Relaxed crystal structures

Nd6TcO12 (R-3), relaxed in r2SCAN:
{"group": "R-3", "cell": {"a": 10.123, "c": 9.716}, "sites": [["Nd", "18f", 0.047, 0.2572, 0.6458], ["Tc", "3a", 0, 0, 0], ["O", "18f", 0.0375, 0.2263, 0.4035], ["O", "18f", 0.0409, 0.1791, 0.8933]]}

SnTcO4 (I41md), relaxed in HSE06:
{"group": "I4_1md", "cell": {"a": 6.613, "c": 6.312}, "sites": [["Tc", "4a", 0, 0, 0], ["Sn", "4a", 0, 0, 0.4998], ["O", "8b", 0, 0.3051, 0.0062], ["O", "8b", 0, 0.3079, 0.4951]]}

TcO2 (P42/mnm), relaxed in r2SCAN:
{"group": "P4_2/mnm", "cell": {"a": 4.624, "c": 3.105}, "sites": [["Tc", "2a", 0, 0, 0], ["O", "4f", 0.3055, 0.3055, 0]]}

GaTcO4 (I41md), relaxed in r2SCAN:
{"group": "I4_1md", "cell": {"a": 6.429, "c": 6.055}, "sites": [["Tc", "4a", 0, 0, 0], ["Ga", "4a", 0, 0, 0.4884], ["O", "8b", 0, 0.3026, -0.0044], ["O", "8b", 0, 0.3034, 0.4885]]}

PtTcO4 (I41md), relaxed in r2SCAN:
{"group": "I4_1md", "cell": {"a": 6.484, "c": 6.28}, "sites": [["Tc", "4a", 0, 0, 0], ["Pt", "4a", 0, 0, 0.5066], ["O", "8b", 0, 0.3065, 0.0067], ["O", "8b", 0, 0.3084, 0.502]]}

GeTcO4 (P21/c), relaxed in r2SCAN:
{"group": "P2_1/c", "cell": {"a": 6.033, "b": 4.54, "c": 5.392, "beta": 123.75}, "sites": [["Tc", "2a", 0, 0, 0], ["Ge", "2b", 0.5, 0, 0], ["O", "4e", 0.164, 0.3205, 0.3025], ["O", "4e", 0.6424, 0.2981, 0.308]]}
